Relaxed crystal structures

Ba2H3Cl (P-3m1), relaxed in r2SCAN:
{"group": "P-3m1", "cell": {"a": 4.426, "c": 7.29}, "sites": [["Ba", "2d", "1/3", "2/3", 0.2064], ["H", "1a", 0, 0, 0], ["H", "2d", "1/3", "2/3", 0.8408], ["Cl", "1b", 0, 0, 0.5]]}

Cs2TlI3 (P-3m1), relaxed in r2SCAN:
{"group": "P-3m1", "cell": {"a": 6.328, "c": 7.835}, "sites": [["Tl", "1a", 0, 0, 0], ["Cs", "2d", "1/3", "2/3", 0.6687], ["I", "2d", "1/3", "2/3", 0.1554], ["I", "1b", 0, 0, 0.5]]}

Cs2TlI3 (P-3m1), relaxed in r2SCAN:
{"group": "P-3m1", "cell": {"a": 5.326, "c": 13.058}, "sites": [["Tl", "1a", 0, 0, 0], ["Cs", "2d", "1/3", "2/3", 0.6792], ["I", "2d", "1/3", "2/3", 0.1426], ["I", "1b", 0, 0, 0.5]]}

Rb2TlI3 (P-3m1), relaxed in r2SCAN:
{"group": "P-3m1", "cell": {"a": 5.155, "c": 12.607}, "sites": [["Tl", "1a", 0, 0, 0], ["Rb", "2d", "1/3", "2/3", 0.6724], ["I", "2d", "1/3", "2/3", 0.156], ["I", "1b", 0, 0, 0.5]]}

Cs3AuI2 (P-3m1), relaxed in r2SCAN:
{"group": "P-3m1", "cell": {"a": 5.391, "c": 13.194}, "sites": [["Au", "1a", 0, 0, 0], ["I", "2d", "1/3", "2/3", 0.6749], ["Cs", "2d", "1/3", "2/3", 0.1515], ["Cs", "1b", 0, 0, 0.5]]}

Rb2TlI3 (P-3m1), relaxed in r2SCAN:
{"group": "P-3m1", "cell": {"a": 6.165, "c": 7.563}, "sites": [["Tl", "1a", 0, 0, 0], ["Rb", "2d", "1/3", "2/3", 0.6716], ["I", "2d", "1/3", "2/3", 0.162], ["I", "1b", 0, 0, 0.5]]}

Rb2TlI2Br (P-3m1), relaxed in r2SCAN:
{"group": "P-3m1", "cell": {"a": 5.989, "c": 7.557}, "sites": [["Tl", "1a", 0, 0, 0], ["Rb", "2d", "1/3", "2/3", 0.6592], ["I", "2d", "1/3", "2/3", 0.1632], ["Br", "1b", 0, 0, 0.5]]}

Rb2TlIBr2 (P-3m1), relaxed in r2SCAN:
{"group": "P-3m1", "cell": {"a": 5.899, "c": 7.308}, "sites": [["Tl", "1a", 0, 0, 0], ["Rb", "2d", "1/3", "2/3", 0.6897], ["Br", "2d", "1/3", "2/3", 0.1591], ["I", "1b", 0, 0, 0.5]]}

Rb2TlIBr2 (P-3m1), relaxed in PBEsol:
{"group": "P-3m1", "cell": {"a": 5.802, "c": 7.158}, "sites": [["Tl", "1a", 0, 0, 0], ["Rb", "2d", "1/3", "2/3", 0.6893], ["Br", "2d", "1/3", "2/3", 0.1597], ["I", "1b", 0, 0, 0.5]]}
